Relaxed structures: Pm-3m YZn(110) on Fm-3m Pb(110)

1 cell of YZn(110) on 1 of Pb(110), with [001] along [1-10]; the film is strained by −1.2% and −1.2% in the plane and +1.0% along its normal. The learned potential PET-MAD placed the film on the substrate, for up to three pairs of terminations. DFT then relaxed up to 6 Å on each side of the interface, with the rest of the substrate held and the rest of the film rigid, and the same atoms of each slab alone.

The interface (7 Pb, 5 Y and 5 Zn atoms), relaxed in r2SCAN+rVV10:
17
Lattice="3.5091 0 0 0 4.9626 0 0 0 35.84" pbc="T T F"
Pb 3.505 4.96 6.565
Pb 1.746 2.477 8.048
Pb 0.004 0.001 9.879
Pb 1.754 2.481 11.613
Pb 0.011 4.957 13.309
Pb 1.772 2.469 15.264
Pb 0.027 4.941 16.757
Y 1.788 2.446 18.68
Zn 0.035 4.93 19.469
Zn 0.035 2.4 21.251
Y 1.789 4.884 21.75
Y 1.789 2.405 24.18
Zn 0.035 4.886 24.18
Y 1.788 4.883 26.684
Zn 0.037 2.404 26.771
Zn 0.033 4.881 29.14
Y 1.788 2.401 29.245

The slab of Fm-3m Pb(110) alone (7 Pb atoms), relaxed in r2SCAN+rVV10:
7
Lattice="3.5091 0 0 0 4.9626 0 0 0 24" pbc="T T F"
Pb 3.505 4.96 6.937
Pb 1.746 2.477 8.419
Pb 0.004 0.001 10.25
Pb 1.754 2.481 11.984
Pb 0.004 0.001 13.77
Pb 1.766 2.481 15.531
Pb 0.014 4.962 17.006

The strained slab of Pm-3m YZn(110) alone (5 Y and 5 Zn atoms), relaxed in r2SCAN+rVV10:
10
Lattice="3.5091 0 0 0 4.9626 0 0 0 24" pbc="T T F"
Y 1.795 2.394 6.937
Zn 0.038 4.874 7.042
Zn 0.042 2.397 9.411
Y 1.793 4.877 9.498
Y 1.795 2.398 11.999
Zn 0.04 4.88 11.999
Y 1.794 4.877 14.502
Zn 0.042 2.397 14.589
Zn 0.038 4.874 16.958
Y 1.794 2.394 17.063
